Relaxed surfaces of TaSe3 (P21/m)

Miller indices refer to the conventional cell with roughly a = 10.3 Å, b = 3.5 Å, c = 15.8 Å, beta = 108.9°. A slab's termination, or an adsorbate's site, needn't be the most stable one. Unless it was free, the lattice is the bulk crystal's, which may come from another functional.

A (10-1) slab (18 Se and 6 Ta atoms), relaxed in r2SCAN+rVV10:
24
Lattice="3.4882 0 0 0 15.7053 0 0 0 22.7568" pbc="T T F"
Se 2.616 14.214 7.437
Se 0.872 5.963 8.266
Se 0.872 8.671 8.263
Se 0.872 11.576 8.389
Se 0.872 3.468 8.497
Se 2.616 0.338 8.961
Ta 0.872 14.089 9.429
Ta 2.616 10.038 9.67
Ta 2.616 4.835 9.923
Se 2.616 7.413 10.861
Se 2.616 12.748 10.859
Se 2.616 2.349 11.112
Se 0.872 9.99 11.645
Se 0.872 4.925 11.896
Se 0.872 15.296 11.898
Ta 0.872 7.504 12.834
Ta 0.872 2.301 13.087
Ta 2.616 13.955 13.327
Se 0.872 12.001 13.795
Se 2.616 8.871 14.259
Se 2.616 0.763 14.368
Se 2.616 3.668 14.494
Se 2.616 6.376 14.491
Se 0.872 13.83 15.32

A (10-1) slab with H added as an adsorbate (1 H, 36 Se and 12 Ta atoms), relaxed in r2SCAN+rVV10 with the first 26 atoms held:
49
Lattice="6.9764 0 0 0 15.7053 0 0 0 22.7568" pbc="T T F"
Se 2.616 14.214 6.187
Se 6.104 14.214 6.187
Se 0.872 5.963 7.016
Se 4.36 5.963 7.016
Se 0.872 8.671 7.013
Se 4.36 8.671 7.013
Se 0.872 11.576 7.139
Se 4.36 11.576 7.139
Se 0.872 3.468 7.247
Se 4.36 3.468 7.247
Se 2.616 0.338 7.711
Se 6.104 0.338 7.711
Ta 0.872 14.089 8.179
Ta 4.36 14.089 8.179
Ta 2.616 10.038 8.42
Ta 6.104 10.038 8.42
Ta 2.616 4.835 8.673
Ta 6.104 4.835 8.673
Se 2.616 7.413 9.611
Se 6.104 7.413 9.611
Se 2.616 12.748 9.609
Se 6.104 12.748 9.609
Se 2.616 2.349 9.862
Se 6.104 2.349 9.862
Se 0.872 9.99 10.395
Se 4.36 9.99 10.395
Se 0.872 4.936 10.643
Se 4.36 4.942 10.643
Se 0.872 15.323 10.69
Se 4.36 15.255 10.715
Ta 0.872 7.53 11.579
Ta 4.36 7.526 11.592
Ta 0.872 2.349 11.839
Ta 4.36 2.359 11.819
Ta 2.538 13.988 12.227
Ta 6.182 13.988 12.227
Se 0.872 12.081 12.542
Se 4.36 12.077 12.583
Se 2.614 8.918 12.981
Se 6.106 8.918 12.981
Se 2.639 0.855 13.11
Se 6.082 0.855 13.11
Se 2.618 3.722 13.243
Se 6.103 3.722 13.243
Se 2.614 6.405 13.234
Se 6.107 6.405 13.234
Se 4.36 13.87 14.147
Se 0.872 14.225 14.336
H 0.872 15.667 14.802

A (10-1) slab with H added as an adsorbate (1 H, 36 Se and 12 Ta atoms), relaxed in r2SCAN+rVV10 with the first 26 atoms held:
49
Lattice="6.9764 0 0 0 15.7053 0 0 0 22.7568" pbc="T T F"
Se 2.616 14.214 6.187
Se 6.104 14.214 6.187
Se 0.872 5.963 7.016
Se 4.36 5.963 7.016
Se 0.872 8.671 7.013
Se 4.36 8.671 7.013
Se 0.872 11.576 7.139
Se 4.36 11.576 7.139
Se 0.872 3.468 7.247
Se 4.36 3.468 7.247
Se 2.616 0.338 7.711
Se 6.104 0.338 7.711
Ta 0.872 14.089 8.179
Ta 4.36 14.089 8.179
Ta 2.616 10.038 8.42
Ta 6.104 10.038 8.42
Ta 2.616 4.835 8.673
Ta 6.104 4.835 8.673
Se 2.616 7.413 9.611
Se 6.104 7.413 9.611
Se 2.616 12.748 9.609
Se 6.104 12.748 9.609
Se 2.616 2.349 9.862
Se 6.104 2.349 9.862
Se 0.872 9.99 10.395
Se 4.36 9.99 10.395
Se 0.876 4.933 10.663
Se 4.356 4.933 10.662
Se 0.865 15.284 10.651
Se 4.368 15.284 10.651
Ta 0.86 7.537 11.571
Ta 4.372 7.537 11.571
Ta 0.822 2.245 11.811
Ta 4.411 2.245 11.81
Ta 2.616 13.95 12.088
Ta 6.105 13.931 12.088
Se 0.876 11.988 12.541
Se 4.356 11.988 12.54
Se 2.616 8.943 13.009
Se 2.617 0.743 13.11
Se 6.104 8.874 13.05
Se 6.105 0.707 13.15
Se 2.618 3.743 13.162
Se 6.104 6.403 13.245
Se 6.104 3.619 13.27
Se 2.616 6.612 13.352
Se 0.874 13.798 14.084
Se 4.358 13.798 14.084
H 2.618 3.118 14.498

A (10-1) slab with N added as an adsorbate (1 N, 36 Se and 12 Ta atoms), relaxed in r2SCAN+rVV10 with the first 26 atoms held:
49
Lattice="6.9764 0 0 0 15.7053 0 0 0 22.7568" pbc="T T F"
Se 2.616 14.214 6.187
Se 6.104 14.214 6.187
Se 0.872 5.963 7.016
Se 4.36 5.963 7.016
Se 0.872 8.671 7.013
Se 4.36 8.671 7.013
Se 0.872 11.576 7.139
Se 4.36 11.576 7.139
Se 0.872 3.468 7.247
Se 4.36 3.468 7.247
Se 2.616 0.338 7.711
Se 6.104 0.338 7.711
Ta 0.872 14.089 8.179
Ta 4.36 14.089 8.179
Ta 2.616 10.038 8.42
Ta 6.104 10.038 8.42
Ta 2.616 4.835 8.673
Ta 6.104 4.835 8.673
Se 2.616 7.413 9.611
Se 6.104 7.413 9.611
Se 2.616 12.748 9.609
Se 6.104 12.748 9.609
Se 2.616 2.349 9.862
Se 6.104 2.349 9.862
Se 0.872 9.99 10.395
Se 4.36 9.99 10.395
Se 0.872 4.992 10.608
Se 0.869 15.252 10.647
Se 4.343 15.273 10.642
Se 4.356 4.951 10.669
Ta 0.863 7.526 11.562
Ta 4.389 7.519 11.585
Ta 0.988 2.167 11.851
Ta 4.242 2.478 12.009
Ta 2.619 13.92 12.096
Ta 6.075 13.947 12.083
N 2.401 3.32 12.534
Se 0.853 11.985 12.541
Se 4.359 11.965 12.531
Se 2.587 8.869 13.012
Se 6.09 8.864 13.029
Se 6.061 0.775 13.136
Se 2.608 0.647 13.196
Se 6.354 3.649 13.202
Se 6.17 6.322 13.205
Se 2.689 6.513 13.332
Se 3.3 3.681 14.092
Se 0.849 13.812 14.068
Se 4.359 13.775 14.082

A (10-1) slab (36 Se and 12 Ta atoms), relaxed in r2SCAN+rVV10 with the first 26 atoms held:
48
Lattice="6.9764 0 0 0 15.7053 0 0 0 22.7568" pbc="T T F"
Se 2.616 14.214 6.187
Se 6.104 14.214 6.187
Se 0.872 5.963 7.016
Se 4.36 5.963 7.016
Se 0.872 8.671 7.013
Se 4.36 8.671 7.013
Se 0.872 11.576 7.139
Se 4.36 11.576 7.139
Se 0.872 3.468 7.247
Se 4.36 3.468 7.247
Se 2.616 0.338 7.711
Se 6.104 0.338 7.711
Ta 0.872 14.089 8.179
Ta 4.36 14.089 8.179
Ta 2.616 10.038 8.42
Ta 6.104 10.038 8.42
Ta 2.616 4.835 8.673
Ta 6.104 4.835 8.673
Se 2.616 7.413 9.611
Se 6.104 7.413 9.611
Se 2.616 12.748 9.609
Se 6.104 12.748 9.609
Se 2.616 2.349 9.862
Se 6.104 2.349 9.862
Se 0.872 9.99 10.395
Se 4.36 9.99 10.395
Se 0.872 4.927 10.645
Se 4.36 4.927 10.645
Se 0.872 15.293 10.647
Se 4.359 15.293 10.647
Ta 0.872 7.504 11.585
Ta 4.36 7.504 11.585
Ta 0.872 2.305 11.838
Ta 4.361 2.304 11.837
Ta 2.616 13.953 12.08
Ta 6.104 13.953 12.08
Se 0.872 12.002 12.535
Se 4.36 12.003 12.535
Se 2.616 8.871 13.009
Se 6.104 8.872 13.008
Se 2.616 0.766 13.116
Se 6.104 0.764 13.116
Se 2.616 3.671 13.246
Se 6.103 3.67 13.245
Se 2.616 6.373 13.239
Se 6.104 6.376 13.239
Se 0.872 13.829 14.07
Se 4.36 13.829 14.07

A (10-1) slab (36 Se and 12 Ta atoms), relaxed in HSE06+D4 with the first 26 atoms held:
48
Lattice="6.9764 0 0 0 15.7053 0 0 0 22.7568" pbc="T T F"
Se 2.616 14.214 6.187
Se 6.104 14.214 6.187
Se 0.872 5.963 7.016
Se 4.36 5.963 7.016
Se 0.872 8.671 7.013
Se 4.36 8.671 7.013
Se 0.872 11.576 7.139
Se 4.36 11.576 7.139
Se 0.872 3.468 7.247
Se 4.36 3.468 7.247
Se 2.616 0.338 7.711
Se 6.104 0.338 7.711
Ta 0.872 14.089 8.179
Ta 4.36 14.089 8.179
Ta 2.616 10.038 8.42
Ta 6.104 10.038 8.42
Ta 2.616 4.835 8.673
Ta 6.104 4.835 8.673
Se 2.616 7.413 9.611
Se 6.104 7.413 9.611
Se 2.616 12.748 9.609
Se 6.104 12.748 9.609
Se 2.616 2.349 9.862
Se 6.104 2.349 9.862
Se 0.872 9.99 10.395
Se 4.36 9.99 10.395
Se 0.872 4.926 10.63
Se 4.36 4.926 10.63
Se 0.872 15.305 10.619
Se 4.36 15.305 10.619
Ta 0.872 7.498 11.555
Ta 4.36 7.498 11.555
Ta 0.872 2.306 11.814
Ta 4.36 2.306 11.814
Ta 2.616 13.967 12.036
Ta 6.104 13.967 12.036
Se 0.872 12.024 12.504
Se 4.36 12.024 12.504
Se 2.616 8.844 12.989
Se 6.104 8.844 12.989
Se 2.616 0.763 13.065
Se 6.104 0.763 13.065
Se 2.616 3.676 13.192
Se 6.104 3.676 13.192
Se 2.616 6.385 13.206
Se 6.104 6.385 13.206
Se 0.872 13.846 14.012
Se 4.36 13.846 14.012

A (10-1) slab with H added as an adsorbate (1 H, 36 Se and 12 Ta atoms), relaxed in HSE06+D4 with the first 26 atoms held:
49
Lattice="6.9764 0 0 0 15.7053 0 0 0 22.7568" pbc="T T F"
Se 2.616 14.214 6.187
Se 6.104 14.214 6.187
Se 0.872 5.963 7.016
Se 4.36 5.963 7.016
Se 0.872 8.671 7.013
Se 4.36 8.671 7.013
Se 0.872 11.576 7.139
Se 4.36 11.576 7.139
Se 0.872 3.468 7.247
Se 4.36 3.468 7.247
Se 2.616 0.338 7.711
Se 6.104 0.338 7.711
Ta 0.872 14.089 8.179
Ta 4.36 14.089 8.179
Ta 2.616 10.038 8.42
Ta 6.104 10.038 8.42
Ta 2.616 4.835 8.673
Ta 6.104 4.835 8.673
Se 2.616 7.413 9.611
Se 6.104 7.413 9.611
Se 2.616 12.748 9.609
Se 6.104 12.748 9.609
Se 2.616 2.349 9.862
Se 6.104 2.349 9.862
Se 0.872 9.99 10.395
Se 4.36 9.99 10.395
Se 0.872 4.936 10.629
Se 4.36 4.942 10.629
Se 0.872 15.333 10.655
Se 4.36 15.266 10.677
Ta 0.872 7.523 11.546
Ta 4.36 7.52 11.557
Ta 0.872 2.352 11.821
Ta 4.36 2.366 11.801
Ta 2.544 13.997 12.17
Ta 6.176 13.997 12.17
Se 0.872 12.095 12.509
Se 4.36 12.09 12.56
Se 2.614 8.885 12.971
Se 6.106 8.885 12.971
Se 2.641 0.846 13.054
Se 6.079 0.846 13.054
Se 2.617 3.73 13.192
Se 6.104 3.73 13.192
Se 2.614 6.424 13.209
Se 6.106 6.424 13.209
Se 4.36 13.888 14.084
Se 0.872 14.247 14.25
H 0.872 15.695 14.694

A (10-1) slab with N added as an adsorbate (1 N, 36 Se and 12 Ta atoms), relaxed in HSE06+D4 with the first 26 atoms held:
49
Lattice="6.9764 0 0 0 15.7053 0 0 0 22.7568" pbc="T T F"
Se 2.616 14.214 6.187
Se 6.104 14.214 6.187
Se 0.872 5.963 7.016
Se 4.36 5.963 7.016
Se 0.872 8.671 7.013
Se 4.36 8.671 7.013
Se 0.872 11.576 7.139
Se 4.36 11.576 7.139
Se 0.872 3.468 7.247
Se 4.36 3.468 7.247
Se 2.616 0.338 7.711
Se 6.104 0.338 7.711
Ta 0.872 14.089 8.179
Ta 4.36 14.089 8.179
Ta 2.616 10.038 8.42
Ta 6.104 10.038 8.42
Ta 2.616 4.835 8.673
Ta 6.104 4.835 8.673
Se 2.616 7.413 9.611
Se 6.104 7.413 9.611
Se 2.616 12.748 9.609
Se 6.104 12.748 9.609
Se 2.616 2.349 9.862
Se 6.104 2.349 9.862
Se 0.872 9.99 10.395
Se 4.36 9.99 10.395
Se 0.868 4.992 10.595
Se 0.87 15.269 10.611
Se 4.342 15.284 10.604
Se 4.349 4.953 10.654
Ta 0.861 7.521 11.533
Ta 4.386 7.513 11.553
Ta 1.008 2.198 11.838
Ta 4.241 2.498 11.985
Ta 2.619 13.941 12.047
Ta 6.079 13.975 12.034
Se 0.852 12.02 12.519
Se 4.362 12.001 12.506
N 2.38 3.334 12.568
Se 2.595 8.835 13.002
Se 6.092 8.844 12.999
Se 2.617 0.654 13.138
Se 6.065 0.794 13.07
Se 6.342 3.675 13.149
Se 6.16 6.32 13.166
Se 2.664 6.508 13.266
Se 0.85 13.844 14.009
Se 4.36 13.806 14.021
Se 3.361 3.647 14.068

A (10-1) slab (18 Se and 6 Ta atoms), relaxed in RPBE:
24
Lattice="3.4882 0 0 0 15.7053 0 0 0 22.807" pbc="T T F"
Se 2.616 14.257 7.375
Se 0.872 5.974 8.227
Se 0.872 8.684 8.21
Se 0.872 11.594 8.343
Se 0.872 3.45 8.455
Se 2.616 0.38 8.959
Ta 0.872 14.114 9.404
Ta 2.616 10.048 9.661
Ta 2.616 4.83 9.911
Se 2.616 7.42 10.882
Se 2.616 12.752 10.86
Se 2.616 2.342 11.137
Se 0.872 9.997 11.67
Se 0.872 4.919 11.925
Se 0.872 15.292 11.947
Ta 0.872 7.508 12.896
Ta 0.872 2.29 13.146
Ta 2.616 13.93 13.403
Se 0.872 11.958 13.848
Se 2.616 8.888 14.352
Se 2.616 0.745 14.464
Se 2.616 3.654 14.597
Se 2.616 6.365 14.58
Se 0.872 13.787 15.432

A (10-1) slab with H added as an adsorbate (1 H, 36 Se and 12 Ta atoms), relaxed in RPBE with the first 24 atoms held:
49
Lattice="6.9764 0 0 0 15.7053 0 0 0 22.807" pbc="T T F"
Se 2.616 14.257 6.125
Se 6.104 14.257 6.125
Se 0.872 5.974 6.977
Se 4.36 5.974 6.977
Se 0.872 8.684 6.96
Se 4.36 8.684 6.96
Se 0.872 11.594 7.093
Se 4.36 11.594 7.093
Se 0.872 3.45 7.205
Se 4.36 3.45 7.205
Se 2.616 0.38 7.709
Se 6.104 0.38 7.709
Ta 0.872 14.114 8.154
Ta 4.36 14.114 8.154
Ta 2.616 10.048 8.411
Ta 6.104 10.048 8.411
Ta 2.616 4.83 8.661
Ta 6.104 4.83 8.661
Se 2.616 7.42 9.632
Se 6.104 7.42 9.632
Se 2.616 12.752 9.61
Se 6.104 12.752 9.61
Se 2.616 2.342 9.887
Se 6.104 2.342 9.887
Se 0.872 9.962 10.354
Se 4.36 10.021 10.425
Se 0.872 4.929 10.672
Se 4.36 4.938 10.671
Se 0.872 15.318 10.754
Se 4.36 15.253 10.779
Ta 0.872 7.532 11.636
Ta 4.36 7.536 11.649
Ta 0.872 2.337 11.899
Ta 4.36 2.344 11.88
Ta 2.541 13.962 12.315
Ta 6.18 13.962 12.315
Se 0.872 12.027 12.599
Se 4.36 12.032 12.652
Se 2.61 8.939 13.064
Se 6.111 8.939 13.064
Se 2.635 0.838 13.215
Se 6.086 0.838 13.215
Se 2.619 3.711 13.344
Se 6.101 3.711 13.344
Se 2.615 6.399 13.321
Se 6.106 6.399 13.321
Se 4.36 13.826 14.274
Se 0.872 14.156 14.461
H 0.872 15.607 14.954

A (10-1) slab with H added as an adsorbate (1 H, 36 Se and 12 Ta atoms), relaxed in RPBE with the first 24 atoms held:
49
Lattice="6.9764 0 0 0 15.7053 0 0 0 22.807" pbc="T T F"
Se 2.616 14.257 6.125
Se 6.104 14.257 6.125
Se 0.872 5.974 6.977
Se 4.36 5.974 6.977
Se 0.872 8.684 6.96
Se 4.36 8.684 6.96
Se 0.872 11.594 7.093
Se 4.36 11.594 7.093
Se 0.872 3.45 7.205
Se 4.36 3.45 7.205
Se 2.616 0.38 7.709
Se 6.104 0.38 7.709
Ta 0.872 14.114 8.154
Ta 4.36 14.114 8.154
Ta 2.616 10.048 8.411
Ta 6.104 10.048 8.411
Ta 2.616 4.83 8.661
Ta 6.104 4.83 8.661
Se 2.616 7.42 9.632
Se 6.104 7.42 9.632
Se 2.616 12.752 9.61
Se 6.104 12.752 9.61
Se 2.616 2.342 9.887
Se 6.104 2.342 9.887
Se 0.866 10.004 10.418
Se 4.367 10.004 10.418
Se 0.877 4.926 10.691
Se 4.355 4.926 10.691
Se 0.865 15.282 10.698
Se 4.367 15.282 10.698
Ta 0.859 7.544 11.634
Ta 4.374 7.544 11.634
Ta 0.826 2.243 11.87
Ta 4.406 2.243 11.87
Ta 2.616 13.933 12.164
Ta 6.104 13.915 12.163
Se 0.875 11.955 12.596
Se 4.357 11.955 12.596
Se 6.104 8.891 13.145
Se 2.616 8.97 13.095
Se 2.616 0.733 13.205
Se 6.104 0.701 13.247
Se 2.616 3.748 13.262
Se 6.104 6.384 13.329
Se 6.104 3.612 13.372
Se 2.616 6.615 13.453
Se 0.874 13.762 14.198
Se 4.358 13.762 14.198
H 2.616 3.105 14.608

A (10-1) slab with N added as an adsorbate (1 N, 36 Se and 12 Ta atoms), relaxed in RPBE with the first 24 atoms held:
49
Lattice="6.9764 0 0 0 15.7053 0 0 0 22.807" pbc="T T F"
Se 2.616 14.257 6.125
Se 6.104 14.257 6.125
Se 0.872 5.974 6.977
Se 4.36 5.974 6.977
Se 0.872 8.684 6.96
Se 4.36 8.684 6.96
Se 0.872 11.594 7.093
Se 4.36 11.594 7.093
Se 0.872 3.45 7.205
Se 4.36 3.45 7.205
Se 2.616 0.38 7.709
Se 6.104 0.38 7.709
Ta 0.872 14.114 8.154
Ta 4.36 14.114 8.154
Ta 2.616 10.048 8.411
Ta 6.104 10.048 8.411
Ta 2.616 4.83 8.661
Ta 6.104 4.83 8.661
Se 2.616 7.42 9.632
Se 6.104 7.42 9.632
Se 2.616 12.752 9.61
Se 6.104 12.752 9.61
Se 2.616 2.342 9.887
Se 6.104 2.342 9.887
Se 0.88 9.999 10.416
Se 4.361 9.987 10.417
Se 0.873 4.976 10.637
Se 4.36 4.939 10.69
Se 0.874 15.243 10.694
Se 4.376 15.289 10.714
Ta 0.877 7.527 11.624
Ta 4.333 7.515 11.646
Ta 0.75 2.159 11.913
Ta 4.482 2.422 12.057
Ta 2.64 13.921 12.164
Ta 6.105 13.894 12.175
N 6.298 3.317 12.616
Se 0.892 11.937 12.593
Se 4.362 11.924 12.587
Se 2.628 8.875 13.122
Se 6.13 8.871 13.113
Se 2.65 0.752 13.249
Se 6.126 0.618 13.31
Se 2.389 3.63 13.285
Se 2.549 6.309 13.286
Se 6.023 6.488 13.434
Se 4.361 13.726 14.2
Se 0.894 13.754 14.187
Se 5.458 3.621 14.251

A (10-1) slab (36 Se and 12 Ta atoms), relaxed in RPBE with the first 24 atoms held:
48
Lattice="6.9764 0 0 0 15.7053 0 0 0 22.807" pbc="T T F"
Se 2.616 14.257 6.125
Se 6.104 14.257 6.125
Se 0.872 5.974 6.977
Se 4.36 5.974 6.977
Se 0.872 8.684 6.96
Se 4.36 8.684 6.96
Se 0.872 11.594 7.093
Se 4.36 11.594 7.093
Se 0.872 3.45 7.205
Se 4.36 3.45 7.205
Se 2.616 0.38 7.709
Se 6.104 0.38 7.709
Ta 0.872 14.114 8.154
Ta 4.36 14.114 8.154
Ta 2.616 10.048 8.411
Ta 6.104 10.048 8.411
Ta 2.616 4.83 8.661
Ta 6.104 4.83 8.661
Se 2.616 7.42 9.632
Se 6.104 7.42 9.632
Se 2.616 12.752 9.61
Se 6.104 12.752 9.61
Se 2.616 2.342 9.887
Se 6.104 2.342 9.887
Se 0.872 9.998 10.418
Se 4.361 9.998 10.419
Se 0.873 4.921 10.674
Se 4.361 4.921 10.674
Se 0.873 15.289 10.696
Se 4.362 15.289 10.696
Ta 0.872 7.51 11.648
Ta 4.362 7.51 11.647
Ta 0.875 2.295 11.895
Ta 4.362 2.294 11.894
Ta 2.618 13.93 12.156
Ta 6.106 13.932 12.157
Se 0.873 11.962 12.592
Se 4.362 11.963 12.592
Se 2.617 8.891 13.1
Se 6.105 8.89 13.1
Se 2.618 0.748 13.21
Se 6.106 0.752 13.214
Se 2.619 3.659 13.347
Se 6.106 3.659 13.348
Se 2.618 6.366 13.327
Se 6.105 6.358 13.325
Se 0.873 13.788 14.184
Se 4.362 13.788 14.184

A (10-1) slab with H added as an adsorbate (1 H, 36 Se and 12 Ta atoms), relaxed in RPBE with the first 30 atoms held:
49
Lattice="6.9764 0 0 0 15.7053 0 0 0 22.807" pbc="T T F"
Se 2.616 14.256 6.125
Se 6.104 14.256 6.125
Se 0.872 5.974 6.977
Se 4.36 5.974 6.977
Se 0.872 8.684 6.96
Se 4.36 8.684 6.96
Se 0.872 11.593 7.093
Se 4.36 11.593 7.093
Se 0.872 3.45 7.206
Se 4.36 3.45 7.206
Se 2.616 0.38 7.709
Se 6.104 0.38 7.709
Ta 0.872 14.113 8.155
Ta 4.36 14.113 8.155
Ta 2.616 10.048 8.411
Ta 6.104 10.048 8.411
Ta 2.616 4.83 8.661
Ta 6.104 4.83 8.661
Se 2.616 7.42 9.632
Se 6.104 7.42 9.632
Se 2.616 12.752 9.61
Se 6.104 12.752 9.61
Se 2.616 2.342 9.888
Se 6.104 2.342 9.888
Se 0.872 9.997 10.419
Se 4.36 9.997 10.419
Se 0.872 4.919 10.675
Se 4.36 4.919 10.675
Se 0.872 15.292 10.697
Se 4.36 15.292 10.697
Ta 0.872 7.53 11.64
Ta 4.36 7.524 11.651
Ta 0.872 2.338 11.891
Ta 4.36 2.35 11.873
Ta 2.549 13.97 12.271
Ta 6.171 13.97 12.271
Se 0.872 12.04 12.606
Se 4.36 12.036 12.625
Se 2.615 8.929 13.072
Se 6.105 8.929 13.072
Se 2.637 0.831 13.184
Se 6.083 0.831 13.184
Se 2.617 3.706 13.347
Se 6.103 3.706 13.347
Se 2.614 6.389 13.324
Se 6.107 6.389 13.324
Se 4.36 13.838 14.236
Se 0.872 14.171 14.421
H 0.872 15.625 14.913

A (10-1) slab with H added as an adsorbate (1 H, 36 Se and 12 Ta atoms), relaxed in RPBE with the first 30 atoms held:
49
Lattice="6.9764 0 0 0 15.7053 0 0 0 22.807" pbc="T T F"
Se 2.616 14.256 6.125
Se 6.104 14.256 6.125
Se 0.872 5.974 6.977
Se 4.36 5.974 6.977
Se 0.872 8.684 6.96
Se 4.36 8.684 6.96
Se 0.872 11.593 7.093
Se 4.36 11.593 7.093
Se 0.872 3.45 7.206
Se 4.36 3.45 7.206
Se 2.616 0.38 7.709
Se 6.104 0.38 7.709
Ta 0.872 14.113 8.155
Ta 4.36 14.113 8.155
Ta 2.616 10.048 8.411
Ta 6.104 10.048 8.411
Ta 2.616 4.83 8.661
Ta 6.104 4.83 8.661
Se 2.616 7.42 9.632
Se 6.104 7.42 9.632
Se 2.616 12.752 9.61
Se 6.104 12.752 9.61
Se 2.616 2.342 9.888
Se 6.104 2.342 9.888
Se 0.872 9.997 10.419
Se 4.36 9.997 10.419
Se 0.872 4.919 10.675
Se 4.36 4.919 10.675
Se 0.872 15.292 10.697
Se 4.36 15.292 10.697
Ta 0.86 7.538 11.634
Ta 4.372 7.537 11.634
Ta 0.823 2.242 11.868
Ta 4.407 2.245 11.87
Ta 2.616 13.937 12.163
Ta 6.104 13.92 12.158
Se 0.875 11.958 12.594
Se 4.357 11.958 12.594
Se 6.104 8.887 13.139
Se 2.616 8.965 13.094
Se 2.615 0.737 13.207
Se 6.103 0.701 13.245
Se 2.611 3.748 13.254
Se 6.104 6.379 13.327
Se 6.104 3.618 13.369
Se 2.617 6.608 13.452
Se 0.872 13.766 14.195
Se 4.36 13.766 14.195
H 2.624 3.114 14.604

A (10-1) slab with N added as an adsorbate (1 N, 36 Se and 12 Ta atoms), relaxed in RPBE with the first 30 atoms held:
49
Lattice="6.9764 0 0 0 15.7053 0 0 0 22.807" pbc="T T F"
Se 2.616 14.256 6.125
Se 6.104 14.256 6.125
Se 0.872 5.974 6.977
Se 4.36 5.974 6.977
Se 0.872 8.684 6.96
Se 4.36 8.684 6.96
Se 0.872 11.593 7.093
Se 4.36 11.593 7.093
Se 0.872 3.45 7.206
Se 4.36 3.45 7.206
Se 2.616 0.38 7.709
Se 6.104 0.38 7.709
Ta 0.872 14.113 8.155
Ta 4.36 14.113 8.155
Ta 2.616 10.048 8.411
Ta 6.104 10.048 8.411
Ta 2.616 4.83 8.661
Ta 6.104 4.83 8.661
Se 2.616 7.42 9.632
Se 6.104 7.42 9.632
Se 2.616 12.752 9.61
Se 6.104 12.752 9.61
Se 2.616 2.342 9.888
Se 6.104 2.342 9.888
Se 0.872 9.997 10.419
Se 4.36 9.997 10.419
Se 0.872 4.919 10.675
Se 4.36 4.919 10.675
Se 0.872 15.292 10.697
Se 4.36 15.292 10.697
Ta 0.875 7.512 11.627
Ta 4.334 7.509 11.644
Ta 0.749 2.183 11.918
Ta 4.482 2.426 12.06
Ta 2.63 13.935 12.159
Ta 6.102 13.911 12.165
N 6.281 3.331 12.627
Se 4.357 11.938 12.586
Se 0.884 11.95 12.587
Se 2.626 8.875 13.109
Se 6.13 8.863 13.111
Se 6.125 0.627 13.306
Se 2.646 0.763 13.251
Se 2.394 3.638 13.302
Se 2.552 6.305 13.289
Se 6.018 6.481 13.438
Se 4.354 13.744 14.189
Se 0.885 13.766 14.182
Se 5.455 3.611 14.276

A (10-1) slab with OH added as an adsorbate (1 H, 1 O, 36 Se and 12 Ta atoms), relaxed in RPBE with the first 30 atoms held:
50
Lattice="6.9764 0 0 0 15.7053 0 0 0 22.807" pbc="T T F"
Se 2.616 14.256 6.125
Se 6.104 14.256 6.125
Se 0.872 5.974 6.977
Se 4.36 5.974 6.977
Se 0.872 8.684 6.96
Se 4.36 8.684 6.96
Se 0.872 11.593 7.093
Se 4.36 11.593 7.093
Se 0.872 3.45 7.206
Se 4.36 3.45 7.206
Se 2.616 0.38 7.709
Se 6.104 0.38 7.709
Ta 0.872 14.113 8.155
Ta 4.36 14.113 8.155
Ta 2.616 10.048 8.411
Ta 6.104 10.048 8.411
Ta 2.616 4.83 8.661
Ta 6.104 4.83 8.661
Se 2.616 7.42 9.632
Se 6.104 7.42 9.632
Se 2.616 12.752 9.61
Se 6.104 12.752 9.61
Se 2.616 2.342 9.888
Se 6.104 2.342 9.888
Se 0.872 9.997 10.419
Se 4.36 9.997 10.419
Se 0.872 4.919 10.675
Se 4.36 4.919 10.675
Se 0.872 15.292 10.697
Se 4.36 15.292 10.697
Ta 0.871 7.526 11.639
Ta 4.361 7.524 11.65
Ta 0.865 2.335 11.894
Ta 4.366 2.336 11.883
Ta 6.143 13.971 12.232
Ta 2.565 13.968 12.252
Se 4.353 12.029 12.631
Se 0.864 12.072 12.643
Se 2.614 8.922 13.075
Se 6.106 8.926 13.072
Se 2.631 0.809 13.179
Se 6.099 0.813 13.195
Se 2.617 3.7 13.343
Se 6.102 3.701 13.346
Se 2.615 6.391 13.325
Se 6.106 6.39 13.324
Se 4.375 13.853 14.223
Se 0.884 14.027 14.409
H 1.427 0.504 15.366
O 0.829 15.499 15.674

A (10-1) slab with OH added as an adsorbate (1 H, 1 O, 36 Se and 12 Ta atoms), relaxed in RPBE with the first 30 atoms held:
50
Lattice="6.9764 0 0 0 15.7053 0 0 0 22.807" pbc="T T F"
Se 2.616 14.256 6.125
Se 6.104 14.256 6.125
Se 0.872 5.974 6.977
Se 4.36 5.974 6.977
Se 0.872 8.684 6.96
Se 4.36 8.684 6.96
Se 0.872 11.593 7.093
Se 4.36 11.593 7.093
Se 0.872 3.45 7.206
Se 4.36 3.45 7.206
Se 2.616 0.38 7.709
Se 6.104 0.38 7.709
Ta 0.872 14.113 8.155
Ta 4.36 14.113 8.155
Ta 2.616 10.048 8.411
Ta 6.104 10.048 8.411
Ta 2.616 4.83 8.661
Ta 6.104 4.83 8.661
Se 2.616 7.42 9.632
Se 6.104 7.42 9.632
Se 2.616 12.752 9.61
Se 6.104 12.752 9.61
Se 2.616 2.342 9.888
Se 6.104 2.342 9.888
Se 0.872 9.997 10.419
Se 4.36 9.997 10.419
Se 0.872 4.919 10.675
Se 4.36 4.919 10.675
Se 0.872 15.292 10.697
Se 4.36 15.292 10.697
Ta 0.862 7.513 11.64
Ta 4.37 7.513 11.64
Ta 0.835 2.32 11.877
Ta 4.398 2.32 11.877
Ta 2.616 13.876 12.151
Ta 6.104 13.926 12.153
Se 0.859 11.94 12.587
Se 4.373 11.94 12.587
Se 2.616 0.712 13.034
Se 2.616 8.879 13.123
Se 6.104 8.896 13.101
Se 6.104 0.755 13.234
Se 6.104 6.366 13.336
Se 2.616 3.63 13.36
Se 6.104 3.672 13.396
Se 2.616 6.424 13.352
Se 0.874 13.748 14.19
Se 4.358 13.748 14.19
O 2.617 0.712 14.93
H 2.617 1.667 15.15
